Relaxed crystal structures

PuNi2Si2 (I4/mmm), relaxed in r2SCAN:
{"group": "I4/mmm", "cell": {"a": 3.946, "c": 9.631}, "sites": [["Pu", "2a", 0, 0, 0], ["Ni", "4d", 0, 0.5, 0.25], ["Si", "4e", 0, 0, 0.3719]]}

U3Ni3Sb4 (I-43d), relaxed in r2SCAN:
{"group": "I-43d", "cell": {"a": 9.436}, "sites": [["U", "12a", 0.375, 0, 0.25], ["Ni", "12b", 0.875, 0, 0.25], ["Sb", "16c", 0.0806, 0.0806, 0.0806]]}
